Relaxed surfaces of Fe3Ti4Hg2 (I4/mmm)

Miller indices refer to the conventional cell with roughly a = 3.0 Å, c = 30.5 Å. A slab's termination, or an adsorbate's site, needn't be the most stable one. Unless it was free, the lattice is the bulk crystal's, which may come from another functional.

A (001) slab (6 Fe, 4 Hg and 8 Ti atoms), relaxed in r2SCAN:
18
Lattice="3.0104 0 0 0 3.0104 0 0 0 43.2377" pbc="T T F"
Hg 1.505 1.505 7.4
Ti 0 0 9.447
Fe 1.505 1.505 10.839
Ti 0 0 12.381
Fe 1.505 1.505 13.84
Ti 0 0 15.319
Fe 1.505 1.505 16.854
Ti 0 0 18.267
Hg 1.505 1.505 20.401
Hg 0 0 22.836
Ti 1.505 1.505 24.971
Fe 0 0 26.383
Ti 1.505 1.505 27.919
Fe 0 0 29.398
Ti 1.505 1.505 30.857
Fe 0 0 32.398
Ti 1.505 1.505 33.791
Hg 0 0 35.838

A (107) slab (30 Fe, 20 Hg and 40 Ti atoms), relaxed in r2SCAN with the first 28 atoms held:
90
Lattice="3.0104 0 0 0 37.4296 0 0 0 27.1399" pbc="T T F"
Fe 0 0.796 11.535
Fe 1.505 19.511 11.535
Ti 0 17.39 11.912
Ti 1.505 36.105 11.912
Fe 1.505 15.325 12.326
Fe 0 34.04 12.326
Ti 0 13.26 12.74
Ti 1.505 31.975 12.74
Fe 1.505 11.14 13.117
Fe 0 29.854 13.117
Hg 0 3.706 13.517
Hg 1.505 22.421 13.517
Ti 1.505 1.109 13.569
Hg 1.505 6.534 13.622
Ti 0 9.132 13.571
Ti 0 19.824 13.569
Hg 0 25.249 13.622
Ti 1.505 27.846 13.571
Fe 1.505 17.816 14.023
Fe 0 36.531 14.023
Ti 0 15.696 14.4
Ti 1.505 34.41 14.4
Fe 1.505 13.63 14.814
Fe 0 32.345 14.814
Ti 0 11.565 15.228
Ti 1.505 30.28 15.228
Fe 1.505 9.445 15.605
Fe 0 28.159 15.605
Fe 0 0.087 7.526
Ti 1.505 35.29 7.808
Ti 0 16.515 7.93
Hg 0 7.061 8.075
Hg 1.505 25.789 8.066
Fe 1.505 14.53 8.29
Fe 0 33.195 8.255
Hg 1.505 9.895 8.385
Hg 0 28.594 8.396
Ti 0 12.528 8.532
Ti 1.505 31.212 8.524
Ti 0 23.229 8.609
Ti 1.505 4.546 8.746
Fe 0 2.468 8.93
Fe 1.505 21.374 9.248
Ti 1.505 0.379 9.492
Ti 0 19.172 9.469
Fe 1.505 17.039 9.818
Fe 0 35.698 9.814
Ti 0 14.927 10.326
Ti 1.505 33.625 10.294
Fe 1.505 12.819 10.637
Fe 0 31.521 10.637
Hg 1.505 24.271 10.922
Ti 1.505 2.988 10.986
Hg 0 5.633 11.016
Ti 0 10.862 10.963
Ti 1.505 29.56 10.998
Hg 1.505 8.349 11.073
Ti 0 21.651 11.141
Hg 0 27.013 11.07
Ti 1.505 26.019 15.999
Hg 0 1.892 16.067
Hg 1.505 4.608 16.125
Ti 0 18.11 16.142
Hg 1.505 20.657 16.069
Ti 0 7.253 16.155
Hg 0 23.399 16.217
Ti 1.505 36.808 16.176
Fe 1.505 16.149 16.503
Fe 0 34.852 16.503
Ti 0 14.045 16.846
Ti 1.505 32.743 16.814
Fe 1.505 11.972 17.326
Fe 0 30.631 17.322
Ti 0 9.862 17.649
Ti 1.505 28.498 17.671
Fe 0 26.296 17.892
Fe 1.505 7.773 18.21
Ti 0 5.696 18.396
Ti 1.505 24.44 18.529
Ti 0 16.457 18.616
Ti 1.505 35.143 18.607
Hg 1.505 19.075 18.744
Hg 0 0.346 18.754
Fe 1.505 14.475 18.885
Fe 0 33.141 18.85
Hg 1.505 3.179 19.065
Hg 0 21.88 19.072
Ti 1.505 31.155 19.21
Ti 0 12.38 19.332
Fe 1.505 10.153 19.614

A (103) slab (24 Fe, 16 Hg and 32 Ti atoms), relaxed in r2SCAN with the first 28 atoms held:
72
Lattice="3.0104 0 0 0 32.2253 0 0 0 26.0523" pbc="T T F"
Fe 0 0.362 11.084
Fe 1.505 16.475 11.084
Hg 1.505 6.464 11.298
Ti 0 11.745 11.272
Hg 0 22.577 11.298
Ti 1.505 27.858 11.272
Hg 0 3.742 12.071
Ti 0 14.574 12.098
Hg 1.505 19.855 12.071
Ti 1.505 30.687 12.098
Fe 1.505 9.845 12.285
Fe 0 25.958 12.285
Ti 1.505 1.288 12.923
Ti 0 17.401 12.923
Fe 1.505 12.738 13.13
Fe 0 28.851 13.13
Ti 0 8.075 13.336
Ti 1.505 24.188 13.336
Fe 1.505 15.631 13.974
Fe 0 31.744 13.974
Hg 1.505 5.621 14.188
Ti 0 10.902 14.161
Hg 0 21.733 14.188
Ti 1.505 27.014 14.161
Hg 0 2.899 14.961
Ti 0 13.731 14.987
Hg 1.505 19.011 14.961
Ti 1.505 29.843 14.987
Fe 1.505 14.636 7.454
Fe 0 30.749 7.454
Ti 0 9.599 7.874
Ti 1.505 25.712 7.874
Fe 0 1.304 8.318
Hg 1.505 7.053 8.253
Fe 1.505 17.417 8.318
Hg 0 23.166 8.253
Ti 0 12.604 8.4
Ti 1.505 28.716 8.4
Hg 0 4.368 8.571
Hg 1.505 20.481 8.571
Ti 0 15.477 9.262
Ti 1.505 31.589 9.262
Fe 1.505 10.753 9.427
Fe 0 26.866 9.427
Ti 1.505 2.26 9.976
Ti 0 18.373 9.976
Fe 1.505 13.57 10.215
Fe 0 29.683 10.215
Ti 0 8.85 10.413
Ti 1.505 24.962 10.413
Fe 1.505 9.024 15.178
Fe 0 25.137 15.178
Ti 1.505 0.521 15.866
Ti 0 16.634 15.866
Fe 1.505 11.893 16.082
Fe 0 28.005 16.082
Ti 0 7.104 16.237
Ti 1.505 23.216 16.237
Fe 1.505 14.717 16.829
Fe 0 30.83 16.829
Ti 0 9.988 16.992
Ti 1.505 26.101 16.992
Hg 1.505 4.979 17.629
Hg 0 21.092 17.629
Ti 0 12.964 17.75
Ti 1.505 29.076 17.75
Fe 1.505 8.003 17.887
Fe 0 24.116 17.887
Hg 0 2.311 18.005
Hg 1.505 18.424 18.005
Ti 0 15.88 18.428
Ti 1.505 31.993 18.428

A (102) slab (24 Fe, 16 Hg and 32 Ti atoms, net moment 1.3 μB), relaxed in r2SCAN with the first 27 atoms held:
72
Lattice="3.0104 0 0 0 31.5144 0 0 0 26.2909" pbc="T T F"
Ti 0 9.695 10.938
Ti 1.505 2.899 11.149
Fe 0 26.831 11.207
Ti 0 12.585 11.501
Hg 1.505 20.734 11.554
Fe 0 29.789 11.782
Hg 1.505 7.329 12.011
Ti 0 15.478 12.064
Fe 0 1.233 12.358
Ti 1.505 25.165 12.416
Ti 0 18.368 12.626
Fe 1.505 10.786 12.684
Hg 0 4.69 13.031
Ti 1.505 28.055 12.978
Fe 1.505 13.744 13.26
Hg 0 22.799 13.489
Ti 1.505 30.948 13.541
Fe 1.505 16.702 13.836
Ti 0 9.12 13.893
Ti 1.505 2.324 14.104
Fe 0 26.256 14.162
Ti 0 12.01 14.456
Hg 1.505 20.159 14.508
Fe 0 29.214 14.737
Hg 1.505 6.754 14.966
Ti 0 14.903 15.019
Fe 0 0.658 15.313
Fe 1.505 15.197 7.467
Hg 0 23.902 7.479
Ti 1.505 0.395 7.75
Fe 1.505 17.965 8.039
Hg 1.505 21.067 7.964
Ti 0 10.234 8.298
Fe 0 27.333 8.344
Ti 1.505 3.239 8.418
Ti 0 13.241 8.571
Fe 0 30.262 8.834
Hg 1.505 7.803 8.884
Ti 0 16.16 9.197
Ti 1.505 25.659 9.336
Fe 0 1.59 9.414
Ti 0 19.092 9.597
Hg 0 5.317 9.818
Fe 1.505 11.482 9.759
Ti 1.505 28.564 10.049
Fe 1.505 14.338 10.289
Hg 0 23.343 10.524
Ti 1.505 31.479 10.663
Fe 1.505 17.332 10.937
Ti 1.505 24.5 15.421
Fe 1.505 10.222 15.637
Ti 0 17.842 15.646
Ti 1.505 27.494 15.848
Hg 0 4.138 15.988
Fe 1.505 13.152 16.269
Ti 1.505 30.426 16.466
Fe 1.505 16.024 16.758
Hg 0 22.145 16.758
Ti 0 8.413 16.868
Fe 0 25.871 17.112
Ti 1.505 1.82 17.192
Ti 0 11.343 17.36
Hg 1.505 19.688 17.67
Fe 0 28.723 17.673
Ti 0 14.355 17.831
Ti 1.505 24.239 18.136
Fe 0 0.133 18.172
Ti 0 17.267 18.296
Fe 1.505 9.465 18.42
Hg 1.505 6.436 18.527
Ti 1.505 27.087 18.765
Hg 0 3.609 19.02

A (104) slab (24 Fe, 16 Hg and 32 Ti atoms, net moment 0.4 μB), relaxed in r2SCAN with the first 28 atoms held:
72
Lattice="3.0104 0 0 0 33.195 0 0 0 25.8119" pbc="T T F"
Hg 1.505 11.053 10.79
Ti 1.505 3.011 10.89
Ti 0 16.316 11.223
Hg 0 8.274 11.323
Fe 1.505 21.044 11.449
Ti 1.505 29.624 11.558
Fe 0 1.092 11.758
Ti 1.505 5.755 11.958
Fe 1.505 14.335 12.067
Hg 0 27.105 12.193
Ti 0 19.063 12.293
Ti 1.505 32.368 12.626
Hg 1.505 24.326 12.726
Fe 0 3.9 12.851
Ti 0 12.481 12.961
Fe 1.505 17.144 13.161
Ti 0 21.807 13.361
Fe 0 30.387 13.47
Hg 1.505 9.961 13.595
Ti 1.505 1.919 13.695
Ti 0 15.224 14.029
Hg 0 7.182 14.129
Fe 1.505 19.952 14.254
Ti 1.505 28.532 14.363
Fe 0 0 14.563
Ti 1.505 4.663 14.763
Fe 1.505 13.243 14.873
Hg 0 26.013 14.998
Ti 0 14.463 7.639
Fe 1.505 19.516 7.648
Hg 1.505 11.885 7.839
Ti 0 23.733 7.968
Fe 0 32.602 8.011
Ti 1.505 4.034 8.146
Hg 0 9.113 8.136
Ti 0 17.386 8.417
Fe 1.505 21.905 8.58
Ti 1.505 30.696 8.718
Fe 0 2.167 8.895
Hg 0 28.227 9.156
Ti 1.505 6.774 9.256
Fe 1.505 15.474 9.289
Ti 0 20.133 9.573
Hg 1.505 25.598 9.681
Ti 1.505 0.242 9.863
Fe 0 4.896 9.994
Ti 0 13.51 10.12
Fe 1.505 18.195 10.335
Ti 0 23.015 10.547
Fe 0 31.456 10.696
Ti 0 17.996 15.027
Ti 1.505 31.304 15.374
Hg 1.505 23.244 15.522
Fe 0 2.841 15.609
Ti 0 11.248 15.775
Fe 1.505 16.062 15.998
Ti 0 20.722 16.274
Fe 0 29.427 16.311
Ti 1.505 0.882 16.467
Ti 0 14.076 16.773
Hg 1.505 8.959 16.887
Fe 1.505 18.848 16.947
Ti 1.505 27.564 17.04
Hg 0 6.21 17.102
Fe 0 32.154 17.381
Fe 1.505 12.026 17.488
Ti 1.505 3.673 17.565
Ti 0 16.983 17.731
Ti 1.505 30.312 18.141
Hg 0 25.22 18.203
Fe 0 1.793 18.301
Hg 1.505 22.223 18.39

A (107) slab (30 Fe, 20 Hg and 40 Ti atoms), relaxed in r2SCAN with the first 30 atoms held:
90
Lattice="3.0104 0 0 0 37.4296 0 0 0 26.7256" pbc="T T F"
Hg 1.505 1.45 11.134
Ti 0 4.047 11.083
Hg 0 20.164 11.134
Ti 1.505 22.762 11.083
Fe 1.505 12.731 11.535
Fe 0 31.446 11.535
Ti 0 10.611 11.912
Ti 1.505 29.326 11.912
Fe 1.505 8.546 12.326
Fe 0 27.26 12.326
Ti 0 6.48 12.74
Ti 1.505 25.195 12.74
Fe 1.505 4.36 13.117
Fe 0 23.075 13.117
Hg 1.505 15.642 13.517
Hg 0 34.357 13.517
Ti 0 2.352 13.571
Ti 0 13.044 13.569
Hg 0 18.47 13.622
Ti 1.505 21.067 13.571
Ti 1.505 31.759 13.569
Hg 1.505 37.184 13.622
Fe 1.505 11.036 14.023
Fe 0 29.751 14.023
Ti 0 8.916 14.4
Ti 1.505 27.631 14.4
Fe 1.505 6.851 14.814
Fe 0 25.566 14.814
Ti 0 4.785 15.228
Ti 1.505 23.5 15.228
Fe 1.505 11.988 7.506
Fe 0 30.703 7.506
Ti 0 9.76 7.804
Ti 1.505 28.475 7.804
Hg 0 0.213 8.108
Hg 1.505 18.928 8.108
Fe 1.505 7.671 8.265
Fe 0 26.386 8.265
Hg 1.505 3.055 8.482
Hg 0 21.77 8.482
Ti 0 5.687 8.561
Ti 1.505 24.402 8.561
Ti 0 16.389 8.711
Ti 1.505 35.103 8.711
Fe 1.505 14.315 8.831
Fe 0 33.03 8.831
Ti 0 12.278 9.48
Ti 1.505 30.993 9.48
Fe 1.505 10.182 9.812
Fe 0 28.897 9.812
Ti 0 8.118 10.299
Ti 1.505 26.833 10.299
Fe 1.505 6.012 10.653
Fe 0 24.727 10.653
Ti 0 14.855 11.038
Hg 1.505 17.467 10.996
Ti 1.505 33.57 11.038
Hg 0 36.181 10.996
Fe 1.505 2.692 15.632
Fe 0 21.407 15.632
Ti 0 0.56 16
Ti 1.505 19.274 16
Hg 1.505 13.886 16.061
Hg 0 32.6 16.061
Ti 0 11.34 16.152
Hg 0 16.636 16.217
Ti 1.505 30.055 16.152
Hg 1.505 35.351 16.217
Fe 1.505 9.374 16.497
Fe 0 28.089 16.497
Ti 0 7.26 16.812
Ti 1.505 25.975 16.812
Fe 1.505 5.153 17.329
Fe 0 23.868 17.329
Ti 0 3.021 17.692
Ti 1.505 21.736 17.692
Fe 1.505 0.808 17.898
Fe 0 19.523 17.898
Ti 1.505 17.667 18.528
Ti 0 36.382 18.528
Ti 0 9.671 18.594
Ti 1.505 28.386 18.594
Hg 1.505 12.303 18.734
Hg 0 31.018 18.734
Fe 1.505 7.669 18.847
Fe 0 26.384 18.847
Hg 0 15.106 19.065
Hg 1.505 33.821 19.065
Ti 0 5.684 19.216
Ti 1.505 24.399 19.216

A (106) slab (30 Fe, 20 Hg and 40 Ti atoms, net moment 0.8 μB), relaxed in r2SCAN with the first 34 atoms held:
90
Lattice="3.0104 0 0 0 35.8213 0 0 0 27.5462" pbc="T T F"
Fe 1.505 11.08 11.469
Fe 0 32.352 11.689
Ti 1.505 23.657 11.841
Ti 0 9.048 12.026
Hg 0 21.07 12.073
Hg 1.505 18.241 12.165
Ti 1.505 30.263 12.212
Ti 0 15.654 12.397
Fe 1.505 6.959 12.549
Fe 0 28.231 12.769
Fe 1.505 13.682 12.989
Ti 0 4.988 13.141
Ti 1.505 26.2 13.326
Hg 1.505 2.4 13.373
Ti 0 11.593 13.512
Hg 0 35.393 13.465
Ti 1.505 32.806 13.697
Fe 0 24.111 13.849
Fe 1.505 9.562 14.069
Fe 0 30.834 14.289
Ti 1.505 22.139 14.441
Ti 0 7.53 14.626
Hg 0 19.552 14.673
Hg 1.505 16.724 14.765
Ti 1.505 28.745 14.812
Ti 0 14.136 14.997
Fe 1.505 5.441 15.149
Fe 0 26.713 15.369
Fe 1.505 12.164 15.589
Ti 0 3.47 15.741
Ti 1.505 24.682 15.926
Hg 1.505 0.882 15.973
Ti 0 10.075 16.112
Hg 0 33.875 16.065
Fe 1.505 9.973 7.505
Fe 0 31.344 7.739
Hg 0 2.541 7.842
Hg 1.505 5.398 7.912
Ti 0 7.995 7.874
Fe 1.505 16.77 8.004
Ti 1.505 29.144 8.179
Ti 0 14.665 8.374
Ti 1.505 0.063 8.644
Fe 1.505 12.585 8.819
Fe 0 27.077 8.775
Fe 0 33.823 8.961
Hg 1.505 19.736 9.052
Ti 1.505 25.113 9.216
Hg 0 22.498 9.287
Ti 0 10.546 9.465
Ti 1.505 31.778 9.676
Ti 0 17.302 9.812
Fe 1.505 8.476 9.963
Fe 0 29.696 10.148
Ti 0 6.546 10.429
Fe 1.505 15.176 10.382
Hg 1.505 4.034 10.708
Hg 0 1.293 10.85
Ti 1.505 27.664 10.775
Ti 0 13.106 10.945
Ti 1.505 34.472 10.978
Fe 0 25.59 11.28
Ti 1.505 31.303 16.374
Fe 0 22.639 16.474
Fe 1.505 8.082 16.694
Fe 0 29.363 16.863
Ti 1.505 20.551 16.982
Ti 0 6.058 17.169
Ti 1.505 27.272 17.332
Hg 1.505 15.25 17.399
Hg 0 17.967 17.458
Ti 0 12.698 17.629
Fe 1.505 4.023 17.782
Fe 0 25.21 17.999
Fe 1.505 10.647 18.147
Ti 0 2.033 18.232
Ti 1.505 23.115 18.52
Ti 0 8.608 18.742
Fe 0 20.937 18.845
Hg 0 32.482 18.847
Ti 1.505 29.822 18.925
Hg 1.505 35.34 18.951
Fe 1.505 6.526 19.228
Fe 0 27.84 19.329
Ti 0 4.617 19.695
Ti 1.505 19.19 19.69
Ti 1.505 25.882 19.842
Ti 0 11.369 19.937
Hg 1.505 13.944 20.175
Hg 0 16.687 20.401

A (106) slab (30 Fe, 20 Hg and 40 Ti atoms), relaxed in r2SCAN with the first 32 atoms held:
90
Lattice="3.0104 0 0 0 35.8213 0 0 0 27.8847" pbc="T T F"
Ti 0 20.208 11.621
Fe 1.505 11.513 11.773
Fe 0 32.785 11.993
Fe 1.505 18.236 12.212
Ti 0 9.542 12.365
Ti 1.505 30.754 12.549
Hg 1.505 6.954 12.597
Hg 0 4.126 12.688
Ti 0 16.147 12.736
Ti 1.505 1.538 12.92
Fe 0 28.665 13.073
Fe 1.505 14.116 13.292
Fe 0 35.388 13.512
Ti 1.505 26.693 13.664
Ti 0 12.084 13.849
Hg 0 24.106 13.897
Hg 1.505 21.277 13.988
Ti 1.505 33.299 14.036
Ti 0 18.69 14.22
Fe 1.505 9.995 14.372
Fe 0 31.267 14.592
Fe 1.505 16.718 14.812
Ti 0 8.024 14.964
Ti 1.505 29.236 15.149
Hg 1.505 5.436 15.196
Hg 0 2.608 15.288
Ti 0 14.629 15.335
Ti 1.505 0.02 15.52
Fe 0 27.147 15.672
Fe 1.505 12.598 15.892
Fe 0 33.87 16.112
Ti 1.505 25.175 16.264
Hg 1.505 11.205 7.173
Ti 1.505 33.596 7.513
Ti 1.505 4.3 7.89
Fe 0 31.655 8.026
Fe 1.505 17.301 8.231
Hg 1.505 24.208 8.348
Ti 1.505 29.678 8.42
Fe 0 2.517 8.453
Hg 0 27.045 8.469
Ti 0 15.099 8.678
Ti 1.505 0.479 8.913
Ti 0 21.685 9.045
Fe 1.505 13.051 9.277
Fe 0 34.25 9.383
Fe 1.505 19.801 9.63
Ti 0 11.089 9.706
Hg 0 5.89 9.848
Hg 1.505 8.556 9.819
Ti 1.505 32.217 10.031
Ti 0 17.68 10.179
Ti 1.505 3.188 10.345
Fe 0 30.135 10.491
Fe 1.505 15.61 10.66
Fe 0 1.036 10.928
Ti 1.505 28.202 10.983
Hg 0 25.656 11.239
Ti 0 13.586 11.296
Hg 1.505 22.87 11.288
Ti 1.505 34.805 11.464
Ti 0 10.578 16.421
Hg 1.505 19.727 16.645
Hg 0 22.513 16.597
Ti 1.505 31.797 16.589
Ti 0 17.181 16.902
Fe 1.505 8.526 16.957
Fe 0 29.773 17.224
Fe 1.505 15.248 17.393
Ti 0 6.374 17.538
Ti 1.505 27.704 17.706
Ti 0 13.166 17.853
Hg 1.505 3.672 18.039
Hg 0 1.006 18.065
Ti 1.505 34.294 18.179
Fe 0 25.582 18.255
Fe 1.505 11.133 18.502
Fe 0 32.333 18.608
Ti 1.505 23.698 18.84
Ti 0 9.082 18.972
Ti 1.505 30.284 19.207
Fe 1.505 7.045 19.43
Hg 1.505 18.338 19.416
Ti 0 15.705 19.465
Hg 0 21.176 19.537
Fe 0 28.082 19.653
Fe 1.505 13.728 19.859
Ti 0 5.263 19.995
Ti 0 11.787 20.372
Hg 0 34.179 20.712
